Relaxed point defects in ScSCl (Pmmn)

Each is one defect in a periodic cell, named by the atoms that it adds and removes. Nearby atoms may have rearranged, and its site needn't be the most stable one. Unless it was free, the lattice is the bulk crystal's, which may come from another functional.

Mg in place of one Sc atom (Cl16MgS16Sc15, charge +1), relaxed in r2SCAN+rVV10:
48
Lattice="-7.3514 0 7.3658 -7.3514 0 -7.3658 -7.3514 -10.1867 0" pbc="T T T"
S -13.778 -8.954 -6.602
S -10.178 -3.88 -6.632
Cl -11.904 -6.364 -4.598
Cl -8.29 -1.281 -4.618
Cl -6.428 -3.549 -2.806
Cl -13.779 -8.864 -2.734
Cl -17.506 -8.804 -2.73
Cl -10.052 -8.798 -2.728
Cl -13.78 -3.865 -2.732
Cl -10.056 -3.934 -2.727
Sc -19.366 -9.004 -1.065
Sc -8.191 -9.002 -1.064
Sc -15.638 -8.9 -1.052
Sc -11.921 -8.898 -1.051
S -7.483 -6.367 -1.091
Sc -8.194 -3.732 -1.064
Sc -4.661 -3.729 -1.066
Sc -15.638 -3.832 -1.049
Sc -11.923 -3.834 -1.047
S -11.92 -1.313 -0.756
S -8.286 -1.235 -0.755
S -4.57 -1.232 -0.758
S -15.71 -6.366 -0.709
S -11.852 -6.365 -0.706
S -17.529 -8.851 0.733
S -13.781 -8.893 0.746
S -10.03 -8.85 0.733
S -10.031 -3.881 0.736
S -13.781 -3.836 0.748
S -6.427 -3.778 0.762
Sc -13.782 -6.366 0.966
Sc -13.779 -1.268 1.066
Sc -10.103 -1.273 1.065
Sc -6.426 -1.276 1.064
Sc -2.756 -1.271 1.065
Sc -17.326 -6.365 1.284
Sc -10.24 -6.365 1.288
Mg -6.428 -6.367 1.311
Cl -11.919 -1.278 2.75
Cl -8.282 -1.263 2.748
Cl -15.505 -6.363 2.824
Cl -12.062 -6.362 2.827
Cl -8.306 -6.365 2.766
Cl -4.573 -1.265 2.751
Cl -13.779 -9.179 4.558
Cl -10.151 -3.93 4.635
S -12.719 -6.366 6.277
S -8.288 -1.311 6.611

Mg in place of one Sc atom (Cl16MgS16Sc15, charge +3), loosely relaxed in r2SCAN+rVV10:
48
Lattice="-7.3514 0 7.3658 -7.3514 0 -7.3658 -7.3514 -10.1867 0" pbc="T T T"
S -10.16 -3.879 -6.632
Mg -13.781 -5.314 -4.762
Cl -8.265 -1.265 -4.597
Cl -11.777 -6.482 -4.485
Cl -17.355 -9.007 -2.898
Cl -10.204 -9.008 -2.893
Cl -13.781 -8.909 -2.775
Cl -10.078 -3.895 -2.757
Cl -6.434 -3.86 -2.795
Cl -13.784 -3.841 -2.823
Sc -19.125 -9.076 -1.336
Sc -8.438 -9.072 -1.325
Sc -15.584 -8.947 -1.07
Sc -11.978 -8.947 -1.068
Sc -8.238 -3.74 -1.092
Sc -4.629 -3.741 -1.093
Sc -15.714 -3.878 -1.038
Sc -11.856 -3.878 -1.037
S -8.089 -6.518 -0.853
S -15.678 -6.407 -0.77
S -11.888 -6.406 -0.772
S -8.287 -1.279 -0.767
S -4.577 -1.28 -0.768
S -12.04 -1.304 -0.685
S -6.433 -7.118 0.256
S -17.556 -8.949 0.647
S -13.782 -8.961 0.739
S -10.011 -8.95 0.654
S -13.785 -3.959 0.711
S -10.058 -3.877 0.734
S -6.433 -3.818 0.696
Sc -13.783 -6.471 1.034
Sc -17.443 -6.423 1.09
Sc -10.125 -6.421 1.091
Sc -10.112 -1.301 1.061
Sc -6.432 -1.307 1.065
Sc -2.755 -1.303 1.063
Sc -13.78 -1.602 1.177
Cl -15.612 -6.457 2.734
Cl -11.956 -6.455 2.735
Cl -8.281 -1.312 2.75
Cl -11.947 -1.271 2.773
Cl -4.585 -1.312 2.753
Cl -8.437 -6.48 2.878
Cl -13.785 -9.039 4.596
Cl -10.141 -3.901 4.608
S -12.128 -6.523 6.511
S -8.176 -1.305 6.685

Mg in place of one Sc atom (Cl16MgS16Sc15, charge +2, atomic moments summing to 0.6 μB), loosely relaxed in r2SCAN+rVV10:
48
Lattice="-7.3514 0 7.3658 -7.3514 0 -7.3658 -7.3514 -10.1867 0" pbc="T T T"
S -10.118 -3.863 -6.623
Mg -13.784 -5.439 -4.831
Cl -8.255 -1.254 -4.605
Cl -11.723 -6.45 -4.444
Cl -17.388 -9.036 -2.861
Cl -10.174 -9.034 -2.858
Cl -13.782 -3.901 -2.85
Cl -13.782 -8.921 -2.773
Cl -6.433 -3.897 -2.767
Cl -10.089 -3.824 -2.757
Sc -19.167 -8.989 -1.28
Sc -8.394 -8.989 -1.276
Sc -15.594 -8.955 -1.064
Sc -11.969 -8.957 -1.064
Sc -8.254 -3.799 -1.067
Sc -4.61 -3.803 -1.068
Sc -15.691 -3.873 -1.05
Sc -11.875 -3.872 -1.049
S -8.353 -6.477 -0.833
S -15.636 -6.407 -0.781
S -11.93 -6.407 -0.779
S -8.281 -1.301 -0.774
S -4.582 -1.303 -0.774
S -12.042 -1.278 -0.697
S -6.442 -7.139 0.101
S -17.526 -8.963 0.679
S -13.782 -8.975 0.742
S -10.039 -8.962 0.681
S -13.783 -3.947 0.713
S -10.097 -3.862 0.743
S -6.432 -3.837 0.714
Sc -13.785 -6.477 1.041
Sc -10.113 -1.301 1.043
Sc -2.752 -1.301 1.044
Sc -17.431 -6.426 1.073
Sc -10.136 -6.426 1.075
Sc -6.431 -1.325 1.054
Sc -13.782 -1.585 1.151
Cl -15.594 -6.452 2.741
Cl -11.976 -6.451 2.74
Cl -8.282 -1.326 2.737
Cl -4.583 -1.327 2.74
Cl -11.959 -1.25 2.762
Cl -8.496 -6.446 2.924
Cl -13.782 -9.057 4.563
Cl -10.126 -3.823 4.61
S -11.866 -6.479 6.535
S -8.173 -1.279 6.671

Mg in place of one Sc atom (Cl32MgS32Sc31, charge -1), relaxed in r2SCAN+rVV10:
96
Lattice="7.3514 -10.1867 -7.3658 7.3514 10.1867 -7.3658 7.3514 -10.1867 7.3658" pbc="T T T"
Cl 13.782 -1.294 -11.992
Cl 11.951 -3.806 -10.095
Cl 15.622 -3.82 -10.096
Cl 11.943 1.269 -10.101
Sc 10.096 -3.856 -8.377
Sc 13.777 -3.831 -8.397
Sc 10.104 1.263 -8.399
Sc 13.784 1.27 -8.408
S 10.117 -6.368 -8.123
S 13.783 -6.368 -8.112
S 17.464 -6.368 -8.111
S 10.118 -1.273 -8.136
S 13.789 -1.273 -8.13
S 10.113 3.819 -8.136
S 8.271 -8.936 -6.594
S 11.955 -8.922 -6.584
S 15.622 -8.918 -6.591
S 19.29 -8.922 -6.584
S 8.271 -3.8 -6.594
S 11.955 -3.813 -6.584
S 15.622 -3.817 -6.591
S 8.271 1.275 -6.597
S 11.95 1.276 -6.599
S 8.271 6.363 -6.597
Sc 11.943 -11.457 -6.328
Sc 15.623 -11.458 -6.323
Sc 19.302 -11.457 -6.327
Sc 8.271 -11.432 -6.338
Mg 8.271 -6.368 -6.27
Sc 11.889 -6.368 -6.299
Sc 15.623 -6.368 -6.311
Sc 8.271 -1.303 -6.339
Sc 11.943 -1.278 -6.328
Sc 15.622 -1.277 -6.324
Sc 8.271 3.819 -6.337
Cl 10.111 -11.479 -4.626
Cl 13.786 -11.469 -4.623
Cl 17.458 -11.468 -4.622
Cl 6.441 -6.367 -4.616
Cl 10.102 -6.368 -4.616
Cl 13.783 -6.367 -4.62
Cl 17.463 -6.367 -4.62
Cl 6.43 -1.254 -4.627
Cl 10.111 -1.254 -4.627
Cl 13.786 -1.266 -4.623
Cl 6.435 3.818 -4.63
Cl 10.108 3.819 -4.63
Cl 11.941 -13.992 -2.729
Cl 15.622 -13.999 -2.729
Cl 8.271 -8.919 -2.737
Cl 11.951 -8.918 -2.736
Cl 15.623 -8.914 -2.742
Cl 4.591 -3.82 -2.736
Cl 8.271 -3.816 -2.737
Cl 11.95 -3.819 -2.736
Cl 15.622 -3.823 -2.741
Cl 4.6 1.256 -2.729
Cl 8.271 1.27 -2.73
Cl 11.943 1.255 -2.729
Sc 10.116 -14.018 -1.031
Sc 13.798 -14.042 -1.011
Sc 10.11 -8.916 -1.043
Sc 13.789 -8.924 -1.033
Sc 2.753 -3.812 -1.033
Sc 6.432 -3.819 -1.042
Sc 10.109 -3.819 -1.043
Sc 13.789 -3.812 -1.033
Sc 2.744 1.306 -1.011
Sc 6.426 1.283 -1.031
Sc 10.116 1.283 -1.031
S 13.777 -16.555 -0.758
S 10.104 -11.46 -0.764
S 13.775 -11.459 -0.77
S 6.437 -6.368 -0.766
S 10.107 -6.368 -0.766
S 13.782 -6.368 -0.77
S 2.767 -1.276 -0.77
S 6.438 -1.276 -0.764
S 10.104 -1.275 -0.764
S 13.775 -1.276 -0.769
S 11.938 -14 0.782
S 8.271 -8.913 0.766
S 11.944 -8.911 0.766
S 4.598 -3.824 0.767
S 8.271 -3.822 0.766
S 11.943 -3.824 0.767
Sc 11.951 -11.465 1.038
Sc 4.595 -6.368 1.037
Sc 8.272 -6.368 1.041
Sc 11.948 -6.368 1.036
Sc 12.005 -16.554 1.067
Cl 10.107 -11.451 2.742
Cl 6.432 -6.368 2.738
Cl 10.111 -6.367 2.738
Cl 8.271 -8.924 4.636
Sc 6.447 -8.88 6.355
